Relaxed point defects in Ca2Cu2Ge3 (Cmcm)

Each is one defect in a periodic cell, named by the atoms that it adds and removes. Nearby atoms may have rearranged, and its site needn't be the most stable one. Unless it was free, the lattice is the bulk crystal's, which may come from another functional.

One Ca vacancy (Ca15Cu16Ge24), relaxed in r2SCAN:
55
Lattice="-8.6016 0 6.7492 -8.6016 0 -6.7492 10.752 -9.105 0" pbc="T T T"
Ca 2.146 -8.095 -5.062
Ge -2.209 -4.909 -5.062
Ge -6.376 -1.225 -3.857
Cu -0.06 -5.658 -3.81
Cu -4.292 -5.441 -3.769
Ge -10.751 -1.13 -3.842
Cu -6.352 -3.517 -2.98
Cu -2.236 -3.516 -2.979
Ge -0.018 -7.968 -2.907
Ge 4.293 -8.043 -2.916
Ca 2.15 -6.208 -1.726
Ge -8.598 -4.114 -1.696
Ge 0.004 -4.114 -1.679
Ca -12.899 -1.067 -1.687
Ca -4.297 -1.067 -1.688
Ca -8.595 -1.049 -1.687
Ca -6.451 -6.208 -1.649
Ca -2.142 -6.21 -1.621
Ge -4.299 -4.13 -1.565
Ge -4.309 -8.043 -0.458
Ge 8.584 -7.968 -0.468
Ge 4.313 -7.923 -0.456
Cu -6.47 -3.4 -0.461
Cu -2.129 -3.4 -0.464
Ge 0.026 -8.023 -0.447
Cu -10.837 -3.516 -0.396
Cu 2.249 -3.517 -0.395
Cu -8.662 -5.658 0.435
Cu 0.061 -5.694 0.442
Cu 4.31 -5.441 0.394
Cu -4.301 -5.748 0.457
Ge -14.978 -1.225 0.483
Ge -10.81 -1.213 0.482
Ge -6.446 -1.11 0.464
Ge -2.149 -1.13 0.467
Ca -2.144 -8.122 1.687
Ca 2.171 -8.058 1.687
Ca 6.442 -8.038 1.687
Ge -6.457 -5.021 1.687
Ge -2.139 -5.035 1.687
Ge 2.213 -4.937 1.687
Ca -8.582 -2.92 1.687
Ca -4.3 -2.944 1.687
Ca -0.009 -2.938 1.687
Cu -4.301 -5.748 2.918
Cu 0.061 -5.694 2.933
Ge -10.81 -1.213 2.892
Ge -6.446 -1.11 2.91
Ge 0.026 -8.023 3.822
Ge 4.313 -7.923 3.831
Cu -6.47 -3.4 3.835
Cu -2.129 -3.4 3.838
Ge -4.299 -4.13 4.94
Ca -2.142 -6.21 4.996
Ca -8.595 -1.049 5.062

One Cu vacancy (Ca16Cu15Ge24), relaxed in r2SCAN:
55
Lattice="-8.6016 0 6.7492 -8.6016 0 -6.7492 10.752 -9.105 0" pbc="T T T"
Ca 2.14 -8.111 -5.08
Ca -4.303 -2.917 -5.119
Ge -2.144 -4.996 -5.047
Ge -6.45 -1.147 -3.863
Cu 0.008 -5.704 -3.835
Cu -4.309 -5.625 -3.8
Ge -10.751 -1.147 -3.839
Ge 0.01 -7.981 -2.915
Ge 4.288 -7.971 -2.939
Cu -6.441 -3.441 -2.948
Cu -2.16 -3.416 -2.906
Ca 2.149 -6.088 -1.759
Ca -6.461 -6.183 -1.661
Ca -2.131 -6.185 -1.71
Ge -8.596 -4.102 -1.709
Ge -4.31 -4.084 -1.686
Ca -12.883 -1.012 -1.679
Ca -8.583 -1.034 -1.691
Ca -4.327 -1.03 -1.689
Ge -0.043 -4.08 -1.617
Cu 2.145 -3.337 -0.583
Ge 0.026 -7.978 -0.469
Ge 4.281 -7.959 -0.499
Ge 8.559 -7.989 -0.464
Ge -4.272 -7.946 -0.475
Cu -10.684 -3.483 -0.391
Cu -2.216 -3.485 -0.387
Cu -6.458 -3.405 -0.418
Cu -8.644 -5.671 0.406
Cu -0.014 -5.697 0.446
Cu 4.323 -5.698 0.449
Cu -4.261 -5.647 0.403
Ge -15.054 -1.117 0.434
Ge -10.689 -1.163 0.471
Ge -2.197 -1.17 0.468
Ge -6.46 -1.104 0.487
Ge -6.454 -5.108 1.546
Ca 0.006 -2.928 1.645
Ca -2.139 -8.081 1.675
Ca 2.155 -8.065 1.679
Ca 6.44 -8.075 1.681
Ge -2.152 -5.003 1.71
Ge 2.152 -5.005 1.681
Ca -8.51 -2.946 1.836
Ca -4.394 -2.941 1.825
Cu -4.312 -5.693 2.908
Cu 0.01 -5.679 2.938
Ge -10.748 -1.146 2.912
Ge -6.455 -1.045 2.94
Ge -0.005 -7.977 3.836
Ge 4.3 -7.895 3.83
Cu -2.154 -3.407 3.848
Ca -2.161 -6.193 5.024
Ge -4.263 -4.078 5.128
Ca -8.613 -1.008 5.071

One Ge vacancy (Ca16Cu16Ge23), relaxed in r2SCAN:
55
Lattice="-8.6016 0 6.7492 -8.6016 0 -6.7492 10.752 -9.105 0" pbc="T T T"
Ca 2.147 -8.058 -5.058
Ge -2.131 -4.989 -5.091
Ca -4.317 -2.924 -5.013
Cu -4.262 -5.75 -3.87
Cu -0.034 -5.651 -3.806
Ge -10.748 -1.142 -3.837
Ge -6.46 -1.089 -3.831
Cu -2.105 -3.45 -2.954
Ge -0.017 -7.964 -2.907
Ge 4.316 -7.931 -2.897
Cu -6.463 -3.28 -2.763
Ca -6.444 -6.241 -1.859
Ca -2.168 -6.178 -1.679
Ca 2.16 -6.199 -1.697
Ge -8.606 -4.077 -1.684
Ge -4.302 -4.071 -1.719
Ge 0.003 -4.094 -1.673
Ca -12.938 -1.015 -1.718
Ca -8.564 -0.958 -1.67
Ca -4.343 -0.968 -1.668
Ge -4.323 -7.951 -0.45
Ge -0.015 -7.966 -0.456
Ge 8.632 -7.968 -0.468
Ge 4.296 -8.031 -0.444
Cu 2.161 -3.468 -0.375
Cu -10.754 -3.42 -0.435
Cu -2.166 -3.406 -0.446
Cu -6.45 -3.923 -0.338
Cu -8.538 -5.655 0.419
Cu -0.006 -5.661 0.433
Cu 4.302 -5.673 0.398
Cu -4.354 -5.609 0.384
Ge -15.047 -1.133 0.474
Ge -10.756 -1.142 0.455
Ge -2.146 -1.136 0.455
Ca -2.162 -8.067 1.684
Ca 2.18 -8.078 1.674
Ca 6.435 -8.069 1.678
Ge -2.169 -4.984 1.655
Ge 2.149 -5.01 1.721
Ca -8.543 -2.895 1.674
Ca -4.352 -2.889 1.688
Ca 0.013 -2.912 1.721
Ge -6.448 -5.016 1.834
Ge -6.439 -1.101 2.731
Cu -4.26 -5.673 2.895
Cu -0.05 -5.664 2.925
Ge -10.754 -1.155 2.901
Ge -0.028 -7.985 3.826
Cu -2.175 -3.463 3.796
Ge 4.33 -8.03 3.851
Cu -6.456 -3.329 3.882
Ca -8.558 -1.028 5.019
Ca -2.153 -6.201 5.1
Ge -4.302 -4.083 5.074
